Relaxed structures: Fm-3m Au(100) on Pa-3 PtP2(100)

4 cells of Au(100) on 1 of PtP2(100), with [01-1] along [010]; the film is strained by −1.8% and −1.8% in the plane and +2.7% along its normal. The learned potential PET-MAD placed the film on the substrate, for up to three pairs of terminations. DFT then relaxed up to 6 Å on each side of the interface, with the rest of the substrate held and the rest of the film rigid, and the same atoms of each slab alone.

The interface (Au24P32Pt16), relaxed in r2SCAN+rVV10:
72
Lattice="5.7128 0 0 0 5.7128 0 0 0 48" pbc="T T F"
P 5.02 0.727 7.055
P 3.548 3.588 7.06
Pt 2.9 0.003 7.738
Pt 5.668 2.86 7.735
P 2.221 2.241 8.158
P 0.633 5.098 8.16
P 5.078 2.217 9.881
P 3.492 5.073 9.883
Pt 2.852 2.851 10.493
Pt 0.004 5.709 10.494
P 2.219 0.636 11.101
P 0.638 3.492 11.1
P 5.085 0.628 12.705
P 3.484 3.484 12.705
Pt 2.856 0 13.333
Pt 0 2.856 13.333
P 2.228 2.228 13.961
P 0.628 5.085 13.961
P 5.085 2.228 15.562
P 3.484 5.085 15.562
Pt 0 0 16.19
Pt 2.856 2.856 16.19
P 2.228 0.628 16.818
P 0.628 3.484 16.818
P 5.085 0.628 18.418
P 3.484 3.484 18.418
Pt 2.856 0 19.046
Pt 0 2.856 19.046
P 2.228 2.228 19.674
P 0.628 5.085 19.674
P 5.085 2.228 21.275
P 3.484 5.085 21.275
Pt 0 0 21.903
Pt 2.856 2.856 21.903
P 2.228 0.628 22.53
P 0.628 3.484 22.53
P 5.081 0.633 24.136
P 3.489 3.488 24.136
Pt 5.711 2.854 24.76
Pt 2.859 5.709 24.759
P 2.222 2.222 25.371
P 0.634 5.079 25.371
P 5.065 2.229 27.033
P 3.503 5.085 27.033
Pt 0.033 0.007 27.553
Pt 2.822 2.863 27.553
P 2.196 0.693 28.162
P 0.658 3.55 28.163
Au 5.647 0.461 30.308
Au 2.912 3.317 30.309
Au 2.85 0.445 30.386
Au 5.707 3.302 30.385
Au 1.416 1.885 32.483
Au 4.279 1.891 32.468
Au 1.427 4.742 32.483
Au 4.278 4.747 32.468
Au 2.85 0.461 34.56
Au 5.704 0.458 34.573
Au 2.85 3.314 34.573
Au 5.705 3.318 34.56
Au 1.42 1.887 36.656
Au 4.277 1.887 36.656
Au 1.42 4.743 36.656
Au 4.277 4.743 36.656
Au 2.845 0.451 38.782
Au 5.702 0.451 38.782
Au 2.845 3.308 38.782
Au 5.702 3.308 38.782
Au 1.419 1.881 40.893
Au 4.275 1.881 40.893
Au 1.419 4.737 40.893
Au 4.275 4.737 40.893

The strained slab of Fm-3m Au(100) alone (Au24), relaxed in r2SCAN+rVV10:
24
Lattice="5.7128 0 0 0 5.7128 0 0 0 24" pbc="T T F"
Au 2.851 0.446 6.828
Au 5.707 0.445 6.828
Au 2.852 3.303 6.828
Au 5.708 3.302 6.828
Au 1.421 1.874 8.89
Au 4.277 1.874 8.89
Au 1.421 4.731 8.89
Au 4.278 4.731 8.89
Au 2.846 0.448 10.979
Au 5.702 0.447 10.979
Au 2.846 3.304 10.979
Au 5.703 3.303 10.979
Au 1.415 1.876 13.055
Au 4.272 1.876 13.055
Au 1.415 4.733 13.055
Au 4.272 4.733 13.055
Au 2.841 0.441 15.181
Au 5.697 0.441 15.181
Au 2.841 3.297 15.181
Au 5.697 3.297 15.181
Au 1.414 1.87 17.292
Au 4.271 1.87 17.292
Au 1.414 4.727 17.292
Au 4.271 4.727 17.292
